Relaxed structures from a DFT study of C on Al's site in InAl7N8 (Cm)

They can include metastable forms and reference structures, such as a clean host or a free molecule. Learned potentials proposed many of the starting structures, and made any amorphous part.

A periodic cell (Al27CIn4N32, charge +1), relaxed in r2SCAN:
64
Lattice="-5.0701 6.3149 5.4776 5.0701 6.3149 -5.4776 -5.1002 6.3149 -5.4806" pbc="T T T"
Al -0.113 11.03 -8.203
N -0.733 9.456 -7.434
Al -2.6 9.503 -7.263
C -2.512 12.632 -7.292
N -0.921 12.63 -7.312
Al -2.602 15.757 -7.26
N -2.898 12.627 -5.797
N -2.953 6.317 -5.463
N 1.912 6.313 -5.473
In 0.007 9.454 -5.478
In -5.045 12.632 -5.518
Al -0.041 6.316 -5.44
N 2.118 9.431 -5.441
Al -5.128 9.471 -5.444
N -3.174 9.458 -5.446
Al -0.109 12.631 -5.442
Al -5.128 15.79 -5.444
N -3.173 15.804 -5.442
Al -2.532 11.033 -4.598
Al -2.534 14.225 -4.601
Al 2.561 7.826 -4.511
Al -2.546 7.888 -4.495
N -5.753 7.995 -4.48
N -5.747 10.961 -4.488
N -0.679 11.151 -4.479
N -5.748 14.3 -4.488
N -5.753 17.266 -4.48
N -0.645 7.78 -4.427
N -3.18 11.051 -2.773
N -3.18 14.211 -2.775
N -3.253 4.733 -2.686
Al -0.005 4.81 -2.678
Al -0.005 7.822 -2.677
Al -5.184 7.915 -2.725
N -3.253 7.897 -2.688
Al -5.103 11.045 -2.74
Al -0.018 11.057 -2.733
Al -5.103 14.215 -2.741
N 2.005 7.624 -2.555
N 2.006 5.011 -2.549
N -5.804 9.49 -1.956
N -0.705 12.63 -1.972
N -0.773 6.316 -1.934
Al -2.597 12.631 -1.856
Al -2.511 3.153 -1.83
N -0.565 3.182 -1.825
Al -2.639 6.315 -1.808
Al -2.512 9.477 -1.831
N -0.567 9.45 -1.825
Al -7.582 12.63 -1.827
N -5.664 12.63 -1.818
N -3.218 6.315 0.021
In -5.063 9.49 -0.002
N -2.953 9.517 0.037
In -10.131 12.63 -0.025
Al -2.538 4.731 0.947
Al -2.539 7.901 0.946
N -5.751 7.795 0.999
Al -7.618 11.061 0.983
Al -2.51 11.119 0.971
N -5.716 11.166 1.05
Al -5.089 7.888 2.744
N -3.17 4.714 2.762
N -3.17 7.916 2.761

A periodic cell (Al27CIn4N32, charge -1), relaxed in r2SCAN:
64
Lattice="-5.0701 6.3149 5.4776 5.0701 6.3149 -5.4776 -5.1002 6.3149 -5.4806" pbc="T T T"
Al -0.041 10.969 -8.183
N -0.665 9.391 -7.438
Al -2.661 15.815 -7.35
Al -2.532 9.592 -7.181
N -0.831 12.446 -7.194
C -2.197 11.776 -6.81
N -2.886 12.546 -5.664
In -5.008 12.624 -5.56
N 1.906 6.335 -5.475
In 0.03 9.438 -5.464
N 2.137 9.503 -5.542
N -3.168 15.793 -5.467
In -5.099 18.937 -5.478
Al -0.044 6.322 -5.437
N -3.23 9.392 -5.399
Al -0.033 12.583 -5.398
Al -5.131 15.782 -5.446
Al -2.492 10.979 -4.63
Al -2.513 14.174 -4.64
N -0.739 7.774 -4.468
Al -2.612 7.859 -4.482
Al 2.496 7.929 -4.521
N -5.795 7.979 -4.462
N -5.746 10.963 -4.491
N -5.73 14.281 -4.495
N -0.63 11.119 -4.423
N -5.753 17.248 -4.447
N 1.782 8.138 -2.869
N -3.183 11.025 -2.762
Al -5.073 14.177 -2.753
N -3.158 14.191 -2.804
N -3.202 4.727 -2.726
Al 0.03 4.816 -2.684
Al -5.289 7.846 -2.681
N -3.306 7.872 -2.659
Al -0.01 7.921 -2.743
Al -5.099 11.02 -2.744
Al -0.008 11.067 -2.692
N 1.981 4.9 -2.572
N -0.748 6.353 -1.974
N -5.83 9.479 -1.952
N -0.708 12.65 -1.957
Al -2.491 3.154 -1.88
Al -2.599 12.616 -1.861
N -0.568 3.184 -1.832
Al -2.618 6.315 -1.814
Al -2.547 9.478 -1.807
N -0.638 9.492 -1.789
N -5.656 12.612 -1.819
Al -7.58 12.676 -1.821
Al -0.05 3.136 0.049
N -3.169 6.333 0.03
In -5.07 9.478 -0.009
N -8.059 12.608 0.012
N -2.965 9.522 0.063
Al -2.53 4.749 0.947
N -5.717 7.771 1
Al -2.522 7.918 0.98
Al -7.608 11.046 0.953
Al -2.522 11.131 1.022
N -5.711 11.16 1.041
N -3.165 4.831 2.764
Al -5.056 7.901 2.759
N -3.142 7.946 2.792

A periodic cell (Al27CIn4N32, atomic moments summing to 0.6 μB), relaxed in r2SCAN:
64
Lattice="-5.0701 6.3149 5.4776 5.0701 6.3149 -5.4776 -5.1002 6.3149 -5.4806" pbc="T T T"
Al -0.051 10.964 -8.191
N -0.706 9.407 -7.421
Al -2.66 15.803 -7.35
Al -2.576 9.441 -7.234
N -0.865 12.467 -7.219
C -2.283 12.103 -6.998
N -2.853 12.483 -5.697
In -5.005 12.63 -5.552
N 1.911 6.33 -5.453
In 0.04 9.426 -5.459
N 2.143 9.496 -5.539
N -3.166 15.784 -5.466
Al -0.042 6.32 -5.426
N -3.186 9.425 -5.423
Al -5.136 9.462 -5.438
Al -0.048 12.58 -5.399
Al -5.127 15.782 -5.448
Al -2.51 14.18 -4.634
N -0.731 7.773 -4.464
Al -2.596 7.86 -4.485
Al 2.51 7.928 -4.514
N -5.774 7.99 -4.473
N -5.733 10.967 -4.49
Al -2.521 10.964 -4.522
N -5.73 14.282 -4.489
N -5.746 17.249 -4.452
N -0.661 11.111 -4.444
N 1.793 8.108 -2.856
N -3.162 14.191 -2.8
N -3.211 4.726 -2.72
Al 0.032 4.82 -2.664
Al -5.259 7.88 -2.7
N -3.297 7.879 -2.663
Al -0.008 7.92 -2.74
Al -5.114 11.028 -2.731
N -3.198 11.028 -2.728
Al -0.015 11.061 -2.703
Al -5.081 14.185 -2.742
N 2.062 4.899 -2.472
N -0.739 6.352 -1.964
N -0.717 12.64 -1.961
Al -2.485 3.155 -1.877
N -5.829 9.482 -1.948
N -0.547 3.182 -1.836
Al -2.613 6.313 -1.817
Al -2.544 9.472 -1.787
N -0.638 9.49 -1.79
Al -7.582 12.642 -1.82
N -5.66 12.618 -1.809
Al -2.605 12.623 -1.837
N -3.183 6.324 0.019
In -5.076 9.48 -0.004
In -10.161 12.623 -0.007
N -8.052 12.607 0.012
N -2.967 9.519 0.083
Al -2.525 4.745 0.94
N -5.725 7.766 0.995
Al -2.523 7.897 0.961
Al -7.604 11.043 0.959
Al -2.503 11.129 1.016
N -5.697 11.159 1.06
N -3.17 4.813 2.753
Al -5.078 7.882 2.75
N -3.161 7.902 2.769

A periodic cell (Al27CIn4N32, charge +1), relaxed in r2SCAN:
64
Lattice="-5.0701 6.3149 5.4776 5.0701 6.3149 -5.4776 -5.1002 6.3149 -5.4806" pbc="T T T"
Al -0.049 11.022 -8.187
N -0.757 9.463 -7.427
Al -2.66 9.522 -7.293
Al -2.527 12.642 -7.322
N -0.58 12.648 -7.317
Al -2.606 15.798 -7.299
Al 2.524 9.443 -7.25
N -3.247 9.693 -5.558
Al -5.09 9.521 -5.451
N -2.962 12.703 -5.487
N 1.869 6.336 -5.447
In -5.046 6.375 -5.439
In -0.186 9.427 -5.434
N 1.964 9.468 -5.423
In -5.067 12.611 -5.443
Al -0.057 12.637 -5.442
Al -5.121 15.802 -5.436
N -3.16 15.836 -5.445
N -2.874 6.513 -5.182
Al -2.573 11.084 -4.562
Al 2.509 7.913 -4.525
N -5.794 8.045 -4.495
Al -2.542 14.235 -4.508
N -5.749 14.328 -4.466
N -5.736 17.286 -4.477
N -0.976 7.661 -4.357
N -5.825 10.951 -4.448
N -0.675 11.171 -4.435
C -2.345 7.421 -4.233
N -3.027 7.778 -3.02
N 1.904 4.781 -2.774
Al -5.103 7.888 -2.805
N -3.205 4.682 -2.677
Al -0.004 4.729 -2.705
N 1.856 7.898 -2.727
Al -5.118 11.031 -2.732
N -3.198 11.043 -2.729
Al -0.011 11.096 -2.693
Al -5.106 14.235 -2.721
N -3.199 14.219 -2.705
Al -0.042 7.864 -2.641
N -5.761 9.437 -1.976
N -0.708 6.286 -1.923
Al -2.457 9.502 -1.903
N -0.704 12.639 -1.903
N -0.635 3.161 -1.806
Al -2.572 6.212 -1.786
N -0.568 9.478 -1.82
N -5.676 12.638 -1.789
Al -2.613 12.635 -1.819
Al -7.558 12.715 -1.796
N -2.943 9.453 -0.066
N -3.175 6.333 0.016
In -5.055 9.448 -0.009
Al -5.124 12.569 0.03
Al -2.527 11.058 0.918
Al -2.592 4.746 0.984
N -5.736 7.786 1.031
Al -2.527 7.9 0.952
Al -7.597 11 1.043
N -5.74 11.13 1.023
Al -5.105 7.893 2.779
N -3.183 7.9 2.779
N -3.165 4.811 2.852

A periodic cell (Al27CIn4N32, charge -1), relaxed in r2SCAN:
64
Lattice="-5.0701 6.3149 5.4776 5.0701 6.3149 -5.4776 -5.1002 6.3149 -5.4806" pbc="T T T"
Al -0.058 11.043 -8.174
N -0.766 9.469 -7.451
Al -2.664 9.532 -7.308
N -0.651 12.632 -7.29
Al -2.557 12.652 -7.29
Al -2.658 15.83 -7.281
Al 2.513 9.478 -7.245
N -3.254 9.735 -5.586
N 1.92 6.347 -5.451
N -2.801 6.434 -5.454
In -5.11 12.608 -5.461
Al -0.026 12.618 -5.454
N -3 12.714 -5.458
In -4.977 6.405 -5.418
In -0.236 9.375 -5.441
Al -5.077 9.515 -5.437
N 1.955 9.457 -5.427
Al -5.129 15.816 -5.437
N -3.177 15.845 -5.423
Al 2.526 7.926 -4.509
N -5.77 8.046 -4.454
N -5.83 10.94 -4.45
Al -2.586 11.087 -4.546
Al -2.551 14.25 -4.512
N -5.751 14.335 -4.472
N -5.718 17.315 -4.475
N -0.865 7.565 -4.444
N -0.687 11.155 -4.448
C -2.084 6.853 -4.319
N 1.899 4.805 -2.758
N -3.235 4.679 -2.671
Al -0.005 4.736 -2.711
Al -0.066 7.849 -2.685
Al -5.116 7.942 -2.695
N 1.845 7.912 -2.717
Al -5.12 11.025 -2.737
N -3.197 11.078 -2.706
Al -0.029 11.09 -2.705
Al -5.094 14.246 -2.735
N -3.186 14.239 -2.7
N -3.315 7.988 -2.458
Al -2.6 6.366 -1.988
N -0.698 6.288 -1.933
N -5.862 9.502 -1.946
N -0.683 12.648 -1.894
Al -7.546 12.711 -1.875
N -0.636 3.158 -1.804
Al -2.523 9.493 -1.829
N -0.585 9.479 -1.827
N -5.646 12.639 -1.833
Al -2.588 12.652 -1.822
N -3.16 6.314 0.024
In -5.02 9.403 -0.042
N -2.918 9.528 0.034
Al -5.044 12.519 -0.017
Al -2.534 7.904 0.922
Al -2.606 4.746 0.954
N -5.743 7.768 1.023
N -5.682 11.078 0.997
Al -2.504 11.094 0.957
Al -7.567 11.05 1.065
N -3.184 7.917 2.744
N -3.193 4.812 2.811
Al -5.099 7.897 2.767

A periodic cell (Al27CIn4N32, charge -3), relaxed in r2SCAN:
64
Lattice="-5.0701 6.3149 5.4776 5.0701 6.3149 -5.4776 -5.1002 6.3149 -5.4806" pbc="T T T"
Al 0.014 11.059 -8.239
Al -2.516 9.334 -7.547
N -0.65 9.452 -7.537
Al -2.6 15.769 -7.255
Al -2.488 12.58 -7.247
N -0.6 12.573 -7.248
C -3.401 8.897 -5.877
In -0.138 9.449 -5.507
N 2.064 9.486 -5.508
In -5.071 12.561 -5.489
In -4.82 6.555 -5.426
N -2.961 12.6 -5.408
N -3.145 15.739 -5.41
Al -5.084 15.815 -5.434
N -3.461 9.666 -4.825
Al 2.219 7.843 -4.471
Al -2.511 14.199 -4.506
N -5.698 14.295 -4.504
N -5.664 17.329 -4.505
N -0.045 7.76 -4.446
N -5.831 10.953 -4.438
N -0.647 11.16 -4.422
N -5.987 7.95 -4.345
Al -2.5 11.155 -4.322
Al -5.033 14.178 -2.761
N -3.166 4.724 -2.734
Al 0.005 4.733 -2.718
N 1.943 4.716 -2.712
Al -5.117 7.916 -2.686
Al 0.017 7.866 -2.665
Al -5.066 11.009 -2.729
Al 0.012 11.06 -2.666
N -3.136 14.203 -2.702
N -3.152 11.089 -2.577
N 1.921 7.832 -2.53
N -3.298 7.92 -2.414
N -0.712 6.293 -1.954
Al -2.618 6.332 -1.853
N -5.801 9.501 -1.911
Al -7.543 12.572 -1.885
N -5.624 12.621 -1.872
N -0.65 12.635 -1.905
Al -2.522 3.171 -1.831
N -0.631 3.173 -1.835
Al -2.502 9.442 -1.803
N -0.571 9.466 -1.794
Al -2.528 12.643 -1.727
N -7.884 12.424 -0.129
Al -5.064 6.296 0.045
N -3.141 6.254 0.016
In -4.978 9.441 0.001
N -3.143 12.539 0.019
Al -5.145 12.586 0.022
Al -0.223 3.055 0.128
N -2.877 9.477 0.064
Al -2.582 4.696 0.948
Al -2.478 7.83 0.86
Al -7.567 11.026 0.943
Al -2.439 11.083 0.935
N -5.708 7.764 1.021
N -5.689 11.099 1.028
N -3.132 7.767 2.593
N -3.175 4.681 2.743
Al -5.041 7.874 2.791

A periodic cell (Al27CIn4N32, charge -2, atomic moments summing to 0.6 μB), relaxed in r2SCAN:
64
Lattice="-5.0701 6.3149 5.4776 5.0701 6.3149 -5.4776 -5.1002 6.3149 -5.4806" pbc="T T T"
Al -0.046 11.044 -8.18
N -0.756 9.47 -7.45
Al -2.656 9.521 -7.303
Al -2.565 12.644 -7.277
N -0.669 12.614 -7.285
Al -2.678 15.829 -7.274
N -3.251 9.723 -5.579
N -2.784 6.325 -5.47
N 1.928 6.337 -5.45
N -3.022 12.7 -5.45
In -4.928 6.415 -5.426
In -0.247 9.357 -5.425
Al -5.075 9.504 -5.431
N 1.959 9.453 -5.433
Al -5.137 15.812 -5.43
N -3.19 15.812 -5.425
N -0.814 7.539 -4.462
Al 2.524 7.919 -4.516
N -5.823 10.933 -4.452
Al -2.589 11.082 -4.541
N -0.693 11.159 -4.454
Al -2.552 14.238 -4.516
N -5.749 14.33 -4.462
N -5.707 17.326 -4.476
N -5.772 8.036 -4.45
C -2.119 6.898 -4.298
N -3.224 4.674 -2.709
Al -0.003 4.732 -2.73
N 1.9 4.802 -2.741
Al -5.161 7.947 -2.671
Al -0.05 7.85 -2.722
N 1.855 7.908 -2.717
Al -5.12 11.022 -2.737
N -3.194 11.078 -2.695
Al -0.038 11.092 -2.712
Al -5.089 14.241 -2.728
N -3.179 14.239 -2.699
Al -2.578 6.422 -2.193
N -3.431 8.036 -2.233
N -0.687 6.294 -1.958
N -5.9 9.523 -1.946
N -0.692 12.647 -1.899
Al -7.542 12.676 -1.853
Al -2.556 3.176 -1.773
N -0.631 3.158 -1.802
Al -2.522 9.507 -1.783
N -0.586 9.473 -1.828
N -5.634 12.634 -1.844
Al -2.586 12.655 -1.813
In -4.975 9.368 -0.08
Al -5.067 6.297 0.018
In -0.043 6.294 0.005
Al -5.055 12.512 -0.003
N -3.154 6.301 0.069
N -2.88 9.546 0.086
Al -2.532 7.89 0.933
Al -2.606 4.739 0.955
N -5.741 7.761 1.015
Al -7.544 11.035 1.007
N -5.66 11.034 0.98
Al -2.489 11.111 0.978
N -3.208 4.796 2.805
Al -5.098 7.891 2.763
N -3.18 7.904 2.764

A periodic cell (Al27CIn4N32, atomic moments summing to 0.6 μB), relaxed in r2SCAN:
64
Lattice="-5.0701 6.3149 5.4776 5.0701 6.3149 -5.4776 -5.1002 6.3149 -5.4806" pbc="T T T"
Al -0.043 11.026 -8.19
N -0.755 9.473 -7.433
Al -2.655 9.526 -7.298
Al -2.524 12.645 -7.322
N -0.583 12.649 -7.315
Al -2.607 15.797 -7.289
Al 2.519 9.45 -7.244
N -3.26 9.732 -5.579
N -2.962 12.708 -5.485
Al -0.059 6.26 -5.419
N 1.874 6.334 -5.448
In -5.019 6.385 -5.444
In -0.216 9.391 -5.415
Al -5.089 9.52 -5.447
N 1.964 9.467 -5.421
In -5.067 12.605 -5.437
Al -0.053 12.631 -5.443
Al -5.123 15.798 -5.439
N -3.163 15.824 -5.439
N -2.877 6.447 -5.213
Al -2.57 11.087 -4.561
Al 2.514 7.914 -4.522
N -5.789 8.042 -4.492
Al -2.543 14.237 -4.507
N -5.752 14.324 -4.461
N -5.734 17.287 -4.483
N -5.83 10.949 -4.439
N -0.673 11.174 -4.44
N -0.928 7.632 -4.347
C -2.32 7.348 -4.197
N -3.046 7.776 -2.955
N 1.907 4.784 -2.78
Al -5.069 7.891 -2.805
N -3.202 4.68 -2.676
Al -0.004 4.726 -2.701
Al -0.041 7.843 -2.659
N 1.862 7.899 -2.721
Al -5.121 11.031 -2.724
N -3.199 11.045 -2.726
Al -0.017 11.088 -2.696
Al -5.111 14.236 -2.713
N -3.2 14.219 -2.701
N -5.764 9.435 -1.972
N -0.7 6.274 -1.907
Al -2.471 9.465 -1.926
N -0.71 12.637 -1.909
N -0.636 3.153 -1.804
Al -2.577 6.241 -1.809
N -0.571 9.467 -1.825
N -5.674 12.637 -1.78
Al -2.613 12.632 -1.817
Al -7.57 12.715 -1.752
N -2.938 9.452 -0.07
N -3.173 6.327 0.021
In -5.052 9.443 -0.009
Al -2.522 11.058 0.913
Al -2.599 4.743 0.986
N -5.736 7.783 1.031
Al -2.529 7.894 0.951
Al -7.597 11.021 1.034
N -5.731 11.11 1.029
Al -5.102 7.89 2.779
N -3.18 7.9 2.775
N -3.17 4.808 2.857

A periodic cell (Al27CIn4N32, charge -1), relaxed in r2SCAN:
64
Lattice="-5.0701 6.3149 5.4776 5.0701 6.3149 -5.4776 -5.1002 6.3149 -5.4806" pbc="T T T"
Al -0.031 11.009 -8.16
N -0.712 9.395 -7.449
Al -2.59 9.451 -7.314
Al -2.465 12.584 -7.282
Al -2.762 15.721 -7.318
N -0.644 12.394 -7.158
N -3.117 9.474 -5.456
In -0.019 9.515 -5.494
N -2.967 6.32 -5.448
N 1.94 6.304 -5.433
N 2.099 9.47 -5.443
Al -5.046 9.557 -5.378
N -2.981 12.624 -5.437
Al -0.041 12.596 -5.446
Al -5.102 15.811 -5.412
N -3.147 15.773 -5.44
In -5.074 6.424 -5.318
N -0.593 7.76 -4.531
Al -2.477 7.896 -4.496
N -5.782 11.053 -4.529
Al -2.513 11.056 -4.5
Al -2.527 14.193 -4.507
N -5.746 14.334 -4.465
N -5.743 17.283 -4.45
Al 2.396 7.883 -4.449
N -0.649 11.157 -4.376
N -5.885 8.131 -4.264
C -5.268 8.91 -3.295
Al -5.029 10.995 -2.829
N -3.168 4.68 -2.716
Al 0.001 4.698 -2.748
N 1.901 4.71 -2.723
Al -0.132 7.837 -2.726
N 1.801 7.81 -2.668
N -2.858 7.91 -2.708
N -3.135 11.046 -2.684
Al 0.002 11.09 -2.651
Al -5.079 14.174 -2.726
N -3.159 14.207 -2.694
N -5.936 9.362 -2.154
N -0.718 6.227 -1.989
Al -2.481 3.146 -1.796
N -0.555 3.132 -1.77
Al -2.629 6.314 -1.841
Al -2.443 9.451 -1.833
N -0.514 9.491 -1.77
Al -7.571 12.605 -1.816
N -5.644 12.559 -1.84
Al -2.566 12.63 -1.791
N -0.673 12.662 -1.849
In -5.068 9.376 -0.169
In 0.028 6.377 -0.074
N -3.158 6.316 0.034
N -2.963 9.466 -0.006
Al -5.08 12.583 0.006
Al -2.528 7.883 0.947
N -5.706 11.076 0.945
Al -2.543 4.761 0.951
N -5.718 7.781 1.02
Al -7.594 11.034 0.962
Al -2.527 11.034 0.963
N -3.164 4.744 2.778
Al -5.061 7.875 2.777
N -3.15 7.851 2.766

A periodic cell (Al27CIn4N32, charge -3), relaxed in r2SCAN:
64
Lattice="-5.0701 6.3149 5.4776 5.0701 6.3149 -5.4776 -5.1002 6.3149 -5.4806" pbc="T T T"
Al -0.057 11.037 -8.219
N -0.743 9.416 -7.512
Al -2.62 9.448 -7.322
Al -2.5 12.617 -7.322
Al -2.937 15.572 -7.333
N -0.663 12.388 -7.17
In -0.046 9.504 -5.555
N -3.117 9.493 -5.456
N 2.064 9.455 -5.514
N -2.972 12.635 -5.473
Al -0.032 12.589 -5.465
N -3.199 15.74 -5.442
In -5.08 6.609 -5.332
Al -5.121 9.312 -5.289
Al -2.547 7.84 -4.596
N -0.646 7.76 -4.618
Al -2.483 11.069 -4.553
N -5.704 10.982 -4.498
Al -2.534 14.186 -4.529
N -5.741 14.316 -4.498
N -5.729 17.34 -4.507
Al 2.286 7.892 -4.426
N -0.623 11.139 -4.432
N -6.243 8.581 -3.809
Al -0.407 7.804 -2.753
N -2.681 7.876 -2.764
Al -4.92 11.142 -2.825
N -3.049 11.142 -2.763
Al -5.085 14.205 -2.761
N -3.204 4.673 -2.749
Al -0.01 4.683 -2.72
N 1.891 4.702 -2.739
N 1.531 7.703 -2.701
Al -0.023 11.056 -2.685
N -3.169 14.216 -2.72
C -6.185 8.857 -2.517
N -5.084 9.526 -2.042
N -0.775 6.151 -1.943
Al -2.649 6.28 -1.851
Al -2.602 9.472 -1.871
Al -7.578 12.543 -1.853
N -5.64 12.609 -1.88
N -0.659 12.605 -1.926
Al -2.493 3.148 -1.838
N -0.585 3.111 -1.792
N -0.582 9.499 -1.787
Al -2.509 12.657 -1.812
In 0.038 6.324 -0.074
N -7.975 12.535 -0.051
N -3.141 6.288 0.036
In -5.051 9.414 -0.006
N -2.922 9.468 0.023
Al -0.066 9.519 0.035
Al -5.123 12.577 -0.016
N -3.163 12.614 0.011
Al -2.518 7.875 0.938
Al -7.622 11.011 0.924
Al -2.503 11.054 0.945
Al -2.495 4.68 0.954
N -5.727 7.753 1.029
N -5.729 11.11 1.001
N -3.167 4.668 2.754
Al -5.068 7.837 2.8
N -3.152 7.828 2.756

A periodic cell (Al27CIn4N32, charge -2, atomic moments summing to 0.6 μB), relaxed in r2SCAN:
64
Lattice="-5.0701 6.3149 5.4776 5.0701 6.3149 -5.4776 -5.1002 6.3149 -5.4806" pbc="T T T"
Al -0.035 11.016 -8.164
N -0.715 9.397 -7.463
Al -2.594 9.46 -7.313
Al -2.475 12.608 -7.297
Al -2.745 15.741 -7.334
N -0.662 12.384 -7.155
N -2.975 6.323 -5.453
N -3.111 9.486 -5.459
In -0.028 9.521 -5.503
N 2.078 9.492 -5.455
Al -0.048 12.605 -5.454
N 1.94 6.304 -5.444
N -2.973 12.638 -5.44
Al -5.094 15.816 -5.416
N -3.148 15.783 -5.439
In -5.091 6.43 -5.306
Al -5.067 9.541 -5.29
N -0.584 7.753 -4.564
Al -2.468 7.899 -4.506
Al 2.413 7.903 -4.461
N -5.82 11.078 -4.537
Al -2.512 11.064 -4.504
Al -2.522 14.204 -4.509
N -5.752 14.343 -4.472
N -5.745 17.271 -4.453
N -0.65 11.166 -4.378
N -5.904 8.12 -4.327
C -5.196 8.867 -3.271
Al -5.054 10.929 -2.852
N -3.164 4.692 -2.721
Al 0.014 4.68 -2.748
N 1.908 4.715 -2.732
Al -0.194 7.842 -2.733
N 1.776 7.832 -2.683
N -2.672 7.905 -2.702
N -3.138 11.058 -2.695
Al -5.086 14.171 -2.73
N -3.163 14.219 -2.699
Al -0.003 11.104 -2.649
N -5.956 9.413 -2.122
N -0.679 6.199 -1.98
N -0.556 3.133 -1.769
Al -2.475 3.156 -1.794
Al -2.585 6.311 -1.842
Al -2.438 9.47 -1.834
N -0.511 9.52 -1.759
Al -7.566 12.608 -1.82
N -5.642 12.563 -1.849
Al -2.569 12.636 -1.798
N -0.675 12.667 -1.843
In -5.089 9.367 -0.185
In 0.038 6.378 -0.061
N -3.166 6.335 0.021
N -2.977 9.472 -0.011
Al -5.072 12.575 -0.009
Al -2.562 4.777 0.943
Al -2.536 7.895 0.942
N -5.701 11.074 0.944
N -5.717 7.78 1.035
Al -7.587 11.041 0.954
Al -2.529 11.037 0.957
N -3.183 4.767 2.768
Al -5.064 7.879 2.791
N -3.15 7.859 2.766

A periodic cell (Al27CIn4N32, atomic moments summing to 0.6 μB), relaxed in r2SCAN:
64
Lattice="-5.0701 6.3149 5.4776 5.0701 6.3149 -5.4776 -5.1002 6.3149 -5.4806" pbc="T T T"
Al -0.068 10.971 -8.164
N -0.74 9.382 -7.422
Al -2.622 9.46 -7.311
Al -2.457 12.577 -7.274
Al -2.575 15.713 -7.339
N -0.628 12.385 -7.157
N -2.987 6.308 -5.45
N -3.162 9.497 -5.464
In -0.004 9.475 -5.47
N -3.021 12.623 -5.456
N -3.137 15.766 -5.481
Al -0.031 6.301 -5.432
N 1.946 6.334 -5.413
N 2.132 9.445 -5.437
Al -5.089 9.533 -5.442
Al -0.07 12.575 -5.419
Al -5.12 15.771 -5.439
In -5.092 6.342 -5.338
Al -2.578 7.917 -4.562
N -0.703 7.774 -4.461
N -5.753 10.982 -4.486
Al -2.536 11.065 -4.513
Al -2.559 14.184 -4.514
N -5.752 14.301 -4.467
N -5.771 17.222 -4.451
Al 2.574 7.897 -4.437
N -0.663 11.127 -4.379
N -5.623 8.11 -4.253
C -4.913 8.441 -3.03
N -3.494 8.051 -2.803
Al -5.063 11.062 -2.769
N -3.21 4.674 -2.733
Al -0.066 4.747 -2.744
N 1.854 4.734 -2.709
N 1.884 7.829 -2.683
Al -0.041 7.863 -2.725
N -3.171 11.072 -2.7
Al -0.004 11.052 -2.657
Al -5.099 14.178 -2.722
N -3.183 14.212 -2.698
N -5.649 9.338 -2.146
N -0.868 6.33 -2.02
N -0.683 12.633 -1.859
Al -2.509 3.143 -1.81
N -0.589 3.147 -1.794
Al -2.825 6.315 -1.841
N -0.617 9.443 -1.801
Al -2.539 9.514 -1.819
Al -7.593 12.609 -1.809
N -5.668 12.585 -1.802
Al -2.579 12.645 -1.79
In -0.028 6.333 -0.089
In -5.084 9.368 -0.079
N -3.18 6.307 0.049
N -2.98 9.457 0.008
Al -7.613 11.027 0.947
Al -2.53 4.737 0.962
N -5.754 7.749 1.043
Al -2.535 7.879 0.961
Al -2.553 11.034 0.974
N -5.727 11.097 0.954
N -3.139 4.71 2.793
Al -5.084 7.861 2.78
N -3.173 7.852 2.772

A periodic cell (Al27CIn4N32, charge +1), relaxed in r2SCAN:
64
Lattice="-5.0701 6.3149 5.4776 5.0701 6.3149 -5.4776 -5.1002 6.3149 -5.4806" pbc="T T T"
Al -0.053 10.994 -8.169
N -0.724 9.404 -7.424
Al -2.607 9.469 -7.32
Al -2.453 12.587 -7.277
Al -2.604 15.726 -7.346
N -0.611 12.445 -7.192
N -2.971 6.312 -5.465
N -3.154 9.499 -5.466
In 0.012 9.483 -5.474
Al -5.067 9.559 -5.47
N -3.007 12.628 -5.462
N -3.115 15.775 -5.493
In -5.068 6.336 -5.372
Al -0.017 6.314 -5.431
N 1.969 6.35 -5.413
N 2.154 9.454 -5.442
Al -0.056 12.594 -5.437
Al -5.108 15.78 -5.443
Al -2.566 7.914 -4.595
N -0.7 7.785 -4.46
N -5.739 10.976 -4.482
Al -2.519 11.076 -4.522
Al -2.546 14.192 -4.521
N -5.736 14.312 -4.469
N -5.752 17.242 -4.456
Al 2.554 7.911 -4.442
N -0.648 11.143 -4.401
N -5.591 8.099 -4.198
C -4.927 8.371 -2.993
N -3.529 8.065 -2.812
Al -5.038 11.096 -2.78
N -3.194 4.688 -2.739
N 1.87 4.746 -2.71
Al -0.046 4.756 -2.744
N 1.892 7.841 -2.689
Al -0.034 7.872 -2.727
N -3.157 11.078 -2.704
Al 0.005 11.063 -2.677
Al -5.084 14.197 -2.726
N -3.17 14.222 -2.706
N -5.608 9.281 -2.166
N -0.849 6.337 -2.018
N -0.67 12.645 -1.874
Al -2.498 3.149 -1.818
N -0.576 3.151 -1.794
Al -2.778 6.297 -1.832
Al -2.519 9.546 -1.798
N -0.607 9.454 -1.81
Al -7.577 12.617 -1.822
N -5.65 12.586 -1.804
Al -2.564 12.661 -1.797
In -0.012 6.342 -0.084
In -5.058 9.391 -0.057
N -3.164 6.321 0.036
N -2.962 9.472 0.012
Al -7.598 11.035 0.94
Al -2.521 4.748 0.953
N -5.74 7.765 1.027
Al -2.517 7.89 0.96
Al -2.533 11.05 0.977
N -5.713 11.112 0.955
N -3.123 4.718 2.781
Al -5.067 7.87 2.767
N -3.157 7.86 2.767
